Relaxed structures from a DFT study of a regular O atom near the interface of amorphous Al2O3 on β-Ga2O3(-201)

They can include metastable forms and reference structures, such as a clean host or a free molecule. Learned potentials proposed many of the starting structures, and made any amorphous part.

A reaction's end (Al48Ga60HO162, charge +1), relaxed in HSE06:
271
Lattice="10.5862 0 0 0.3246 10.5813 0 0 0 25.3893" pbc="T T T"
Al 0.462 9.934 0.027
Ga 5.97 8.684 0.115
Ga 3.673 6.659 0.215
Ga 7.834 0.145 0.424
Ga 9.875 2.254 0.35
Ga 1.684 4.237 0.434
O 3.37 4.857 0.816
O 5.444 6.946 0.775
O 7.603 9.079 1.029
O 0.985 2.672 1.078
O 0.395 5.515 1.069
O 4.762 9.954 1.104
O 9.593 0.469 1.176
O 3.882 1.91 1.237
O 6.206 4.015 1.154
O 8.39 6.134 1.165
O 6.65 1.433 1.261
O 2.611 7.69 1.292
O 10.486 8.494 1.316
O 1.845 10.428 1.32
O 8.819 3.384 1.418
Ga 6.453 5.889 2.006
Ga 4.337 3.764 2.076
Ga 2.073 1.604 2.228
Ga 1.036 7.19 2.243
Ga 8.689 8.029 2.181
Ga 3.214 9.279 2.156
Ga 5.066 0.796 2.41
Ga 7.268 2.902 2.471
Ga 9.379 4.948 2.472
Ga 10.842 10.113 2.626
O 4.934 5.316 3.113
O 7.115 7.366 3.144
O 2.759 3.215 3.156
O 3.315 0.391 3.297
O 5.504 2.528 3.331
O 9.892 6.717 3.26
O 7.665 4.639 3.355
O 2.068 6.035 3.434
O 4.282 8.194 3.421
O 1.481 8.835 3.411
O 9.252 9.457 3.449
O 0.62 1.082 3.484
O 6.45 10.263 3.513
O 8.318 1.774 3.607
O 10.517 3.936 3.577
Ga 3.781 6.5 3.942
Ga 5.984 8.541 4
Ga 7.79 0.108 4.15
Ga 10.004 2.27 4.143
Ga 1.656 4.36 4.062
Ga 3.2 0.521 5.149
Ga 9.759 6.882 5.126
Ga 5.383 2.65 5.184
Ga 7.563 4.77 5.197
Ga 1.385 8.953 5.245
O 4.895 0.967 5.723
O 9.262 5.213 5.734
O 0.848 7.283 5.749
O 7.072 3.091 5.758
O 3.065 9.44 5.759
O 4.229 3.837 5.947
O 1.496 4.485 5.934
O 3.67 6.606 5.859
O 5.867 8.711 5.891
O 7.694 0.264 5.996
O 2.073 1.707 5.981
O 9.876 2.391 5.999
O 6.419 5.958 5.956
O 8.619 8.057 5.953
O 10.805 10.162 6
Ga 4.849 5.388 6.925
Ga 1.901 6.233 6.949
Ga 7.054 7.5 6.94
Ga 4.104 8.353 6.929
Ga 0.509 1.136 6.979
Ga 8.11 2.032 7.006
Ga 2.684 3.254 6.965
Ga 10.292 4.145 6.979
Ga 9.236 9.591 6.978
Ga 6.26 10.49 6.966
O 9.321 0.788 8.009
O 6.553 1.452 8.009
O 0.918 2.904 7.998
O 8.73 3.581 8.016
O 3.102 5.029 7.984
O 0.348 5.66 8.008
O 5.278 7.133 7.969
O 2.53 7.783 7.952
O 7.462 9.242 7.986
O 4.72 9.896 7.974
O 1.534 0.081 8.248
O 3.72 2.2 8.222
O 5.876 4.331 8.209
O 8.083 6.448 8.213
O 10.269 8.535 8.232
Ga 3.245 0.509 8.748
Ga 7.561 4.785 8.75
Ga 5.405 2.652 8.776
Ga 9.78 6.856 8.777
Ga 1.387 8.963 8.759
Ga 0.811 3.036 9.845
Ga 2.983 5.157 9.845
Ga 5.174 7.261 9.827
Ga 7.356 9.371 9.841
Ga 9.216 0.898 9.853
O 2.499 3.477 10.412
O 4.668 5.599 10.429
O 6.86 7.699 10.417
O 9.042 9.81 10.423
O 0.296 1.381 10.462
O 3.136 0.638 10.62
O 7.463 4.91 10.632
O 4.016 8.44 10.624
O 1.265 9.086 10.63
O 6.206 10.575 10.625
O 8.085 2.093 10.688
O 5.317 2.777 10.65
O 10.241 4.203 10.681
O 1.835 6.331 10.682
O 9.673 6.981 10.654
Ga 1.383 0.261 11.601
Ga 3.556 2.412 11.642
Ga 8.63 3.7 11.562
Ga 10.094 8.724 11.649
Ga 4.655 9.981 11.618
Ga 6.488 1.526 11.652
Ga 5.69 4.545 11.69
Ga 0.268 5.769 11.69
Ga 7.886 6.654 11.689
Ga 2.468 7.872 11.658
O 1.995 1.803 12.621
O 10.722 10.296 12.609
O 4.739 1.182 12.712
O 6.946 3.314 12.728
O 4.133 3.963 12.661
O 6.328 6.074 12.685
O 8.532 8.182 12.661
O 2.879 9.613 12.665
O 9.117 5.418 12.753
O 0.68 7.542 12.79
O 5.687 8.917 12.836
O 7.525 0.448 12.858
O 1.308 4.685 12.874
O 9.663 2.653 13.019
O 3.471 6.857 12.957
Ga 9.223 0.816 13.384
Ga 0.936 3.005 13.431
Ga 7.364 9.346 13.425
Ga 2.987 5.167 13.46
Ga 5.172 7.276 13.462
H 9.214 3.145 13.82
Al 2.792 9.733 14.437
Al 4.663 1.208 14.517
Al 6.842 3.392 14.526
Al 9.142 5.544 14.57
Al 0.564 7.655 14.608
O 8.601 3.837 14.936
O 4.448 10.154 14.933
O 6.289 1.766 14.989
O 1.299 0.251 15.146
O 0.184 5.984 15.112
O 9.102 0.981 15.198
O 0.748 2.9 15.237
O 5.671 4.549 15.219
O 2.161 8.245 15.166
O 2.877 5.038 15.265
O 8.01 6.675 15.311
O 5.342 7.383 15.306
O 7.272 9.495 15.264
O 3.526 2.31 15.361
O 9.982 8.766 15.408
Al 6.433 6.097 15.942
Al 1.873 1.698 16.03
Al 7.29 0.692 16.134
Al 4.056 3.899 16.119
Al 5.561 9.06 16.165
Al 10.503 10.353 16.198
Al 9.675 2.713 16.278
Al 8.456 8.303 16.443
Al 1.369 5.167 16.459
O 5.635 0.134 17.046
O 7.971 2.325 17
Al 2.338 8.318 16.976
O 0.112 1.371 17.143
O 10.48 4.172 17.189
O 1.498 6.79 17.341
O 6.746 8.072 17.338
O 3.951 9.05 17.251
O 8.708 10.234 17.251
O 2.659 4.183 17.435
O 6.959 5.245 17.382
O 1.04 9.468 17.456
O 2.606 1.026 17.558
O 5.098 3.532 17.669
O 9.309 7.199 17.707
Al 4.096 0.131 17.923
Al 6.981 3.411 18.086
Al 1.081 0.425 18.309
Al 8.222 5.941 18.373
Al 3.815 4.115 18.74
Al 0.331 7.415 18.705
Al 7.785 0.499 18.862
Al 10.219 4.101 18.933
O 8.468 4.247 18.98
O 6.635 1.9 19.139
Al 6.62 8.249 19.122
O 10.695 5.742 19.559
O 2.102 7.898 19.615
O 4.377 0.433 19.664
O 4.17 5.561 19.668
O 7.478 6.789 19.725
O 4.916 8.334 19.708
O 7.543 9.603 19.721
O 9.141 0.669 19.908
O 0.464 2.862 19.856
O 10.304 8.577 19.928
O 1.165 0.163 19.971
O 3.482 2.927 19.997
Al 3.603 7.172 20.128
Al 5.224 2.058 20.273
Al 1.936 3.057 20.825
Al 4.415 9.705 20.799
Al 10.525 1.261 20.923
Al 1.231 9.091 20.858
Al 9.064 9.583 20.89
O 5.809 3.708 20.957
Al 5.027 5.289 21.343
Al 0.32 5.811 21.313
Al 7.984 6.48 21.404
O 1.661 4.65 21.666
O 9.237 5.222 21.837
O 4.091 6.852 21.804
O 2.916 9.411 21.765
O 8.65 8.013 21.927
O 10.6 10.224 21.93
O 5.416 1.462 21.964
O 1.561 1.817 21.959
O 0.907 7.312 22.001
O 6.404 6.229 22.078
O 5.543 9.309 22.083
O 9.489 2.195 22.244
O 8.146 10.522 22.333
Al 6.16 0.055 22.752
Al 5.605 3.121 22.757
O 4.283 4.39 22.754
Al 5.482 7.637 22.827
Al 8.885 3.721 22.906
Al 9.259 0.635 23.226
Al 2.646 4.752 23.167
O 7.186 3.684 23.487
Al 3.103 9.402 23.558
Al 1.73 1.714 23.683
Al 0.977 7.364 23.735
Al 8.624 8.291 23.674
O 6.916 7.963 23.986
O 3.048 0.525 24.1
O 2.051 3.404 24.147
O 2.193 6.125 24.211
O 9.864 7.036 24.239
O 4.265 8.152 24.185
O 1.526 8.944 24.264
O 0.233 1.021 24.363
O 5.266 2.405 24.401
O 9.74 4.143 24.414
O 9.415 9.72 24.41
O 6.186 10.489 24.502
O 8.258 1.665 24.683
Al 4.483 0.964 25.144
Al 6.811 2.867 25.143
Al 9.58 5.655 25.297
